Relaxed point defects in AgLi3Te2 (Cmcm)

Each is one defect in a periodic cell, named by the atoms that it adds and removes. Nearby atoms may have rearranged, and its site needn't be the most stable one. Unless it was free, the lattice is the bulk crystal's, which may come from another functional.

One interstitial H atom (Ag8HLi24Te16, charge +1), loosely relaxed in r2SCAN:
49
Lattice="-6.5374 -6.5536 6.5512 6.5374 -6.5536 6.5512 -6.5374 6.5536 6.5512" pbc="T T T"
Ag -1.584 -0.007 3.17
Te -3.235 -4.879 4.896
Te 0.02 -1.822 4.885
Te -3.386 1.719 4.876
Te 3.145 -4.834 4.955
Ag -1.229 0.382 6.016
Li -5.003 -3.367 6.288
Li -4.938 0.051 6.488
Ag 4.969 -6.58 6.646
Ag -4.988 -6.543 6.552
Li -1.679 -6.531 6.559
Li 1.618 -6.541 6.578
Li -1.628 -3.279 6.557
Li -4.893 3.297 6.645
Li 1.628 -3.229 6.65
Te -3.251 -8.188 8.184
Te -0.032 -4.894 8.187
Te -6.535 -4.7 8.184
H -4.531 -2.832 8.183
Te -3.3 -1.618 8.184
Te -6.544 1.629 8.189
Li 1.629 -3.231 9.726
Li -4.891 3.298 9.73
Ag -4.99 -6.537 9.799
Li -1.679 -6.531 9.812
Li 1.617 -6.538 9.797
Li -1.631 -3.28 9.816
Li -8.187 0.009 9.823
Li -8.196 3.284 9.754
Li -1.716 -9.788 9.868
Li -8.219 -3.244 9.895
Li -4.935 0.05 9.886
Li -5.002 -3.367 10.081
Ag -1.229 0.38 10.353
Te -0.024 -8.173 11.433
Te -3.239 -4.882 11.478
Te 0.017 -1.833 11.489
Te -6.561 -1.622 11.492
Li -1.681 -9.799 13.027
Ag -4.903 -6.565 13.119
Li -1.654 -6.543 13.099
Li -4.914 -3.289 13.093
Li -8.252 -3.235 13.057
Li -1.664 -3.276 13.173
Te -3.211 -8.212 14.734
Te -6.623 -4.83 14.738
Te -3.342 -1.669 14.738
Ag -4.878 -6.581 16.358
Li -4.914 -3.29 16.383

One interstitial H atom (Ag8HLi24Te16, charge -1), loosely relaxed in r2SCAN:
49
Lattice="-6.5374 -6.5536 6.5512 6.5374 -6.5536 6.5512 -6.5374 6.5536 6.5512" pbc="T T T"
Ag -1.533 -0.004 3.151
Te -3.17 -4.897 4.944
Te 0.034 -1.686 4.918
Te -3.239 1.621 4.936
Li 2.254 -2.749 6.094
Ag -5.003 -6.544 6.541
Li -4.822 -3.281 6.466
Li -1.618 -6.566 6.581
Li 1.662 -6.563 6.581
Li -1.528 -3.27 6.608
Li -4.865 0.004 6.593
Li -4.86 3.219 6.625
Ag -1.518 0.005 6.715
Te -6.592 -4.664 8.104
Te 0.014 -4.952 8.203
Te -3.289 -1.745 8.2
Te -6.493 1.624 8.228
Ag -5.048 -6.517 9.619
Li 1.731 -6.555 9.805
Li -1.59 -6.547 9.804
Li -1.658 -3.352 9.798
Li 1.646 -3.346 9.765
Li -4.878 -0.07 9.818
Ag -1.52 -0.11 9.8
Li -8.136 0.015 9.82
Li -4.881 3.216 9.788
Li -8.119 3.283 9.807
Li 1.7 -9.852 9.93
Li -8.192 -3.281 9.931
Li -4.916 -3.32 9.884
Li -2.012 -9.42 10.364
Te -3.299 1.454 11.447
Te 0.22 -8.133 11.456
Te -3.319 -4.952 11.451
Te 0.004 -1.881 11.506
Te -6.526 -1.666 11.493
H -2.877 -8.586 11.817
Li -2.145 -7.123 12.652
Li -1.709 -9.725 12.936
Li -8.193 -3.287 13.07
Li -4.924 -3.343 13.077
Li -1.664 -3.433 13.16
Ag -1.525 -0.099 13.173
Ag -5.066 -6.464 13.392
Te -3.293 -1.753 14.737
Te -9.771 -1.671 14.723
Te -3.265 -8.186 14.942
Te -6.62 -4.66 14.881
Ag -5.052 -6.498 16.493

One interstitial H atom (Ag8HLi24Te16, atomic moments summing to 0.6 μB), relaxed in r2SCAN:
49
Lattice="-6.5374 -6.5536 6.5512 6.5374 -6.5536 6.5512 -6.5374 6.5536 6.5512" pbc="T T T"
Ag -1.609 -0.06 3.353
Te 3.211 -4.851 4.922
Te 0.054 -1.834 4.888
Te -3.324 1.702 4.897
Te -3.223 -4.838 4.956
Ag -1.449 0.081 6.377
Li -1.642 -6.54 6.55
Li 1.658 -6.542 6.549
Ag -4.938 -6.55 6.562
Li -1.606 -3.252 6.605
Li 1.671 -3.253 6.635
Li -4.929 -3.222 6.609
Li -4.878 -0.01 6.563
Li -4.858 3.27 6.64
Te -6.621 -4.863 8.18
Te 0.016 -4.914 8.186
H -5.529 -2.255 8.185
Te -3.128 -1.535 8.188
Te -6.538 1.626 8.188
Li 1.669 -3.253 9.739
Li -4.86 3.27 9.732
Ag -4.944 -6.553 9.8
Li -1.642 -6.54 9.823
Li 1.658 -6.542 9.823
Li -1.607 -3.252 9.77
Li -4.931 -3.223 9.757
Li -8.193 0.022 9.845
Li -4.879 -0.011 9.81
Li -8.18 3.28 9.766
Li -1.631 -9.83 9.882
Li 1.651 -9.83 9.896
Li -8.173 -3.25 9.857
Ag -1.445 0.085 10.003
Te -3.234 -4.84 11.41
Te 0.007 -8.17 11.454
Te 0.049 -1.836 11.491
Te -6.531 -1.617 11.468
Ag -4.949 -6.525 13.026
Li -8.17 -3.277 13.04
Li -4.887 -3.274 13.026
Ag -1.622 -0.064 13.021
Li -1.638 -9.802 13.064
Li -1.657 -6.53 13.078
Li -1.647 -3.279 13.159
Te -3.227 -8.173 14.738
Te -6.512 -4.778 14.738
Te -9.725 -1.671 14.736
Te -3.321 -1.678 14.739
Ag -4.955 -6.529 16.456
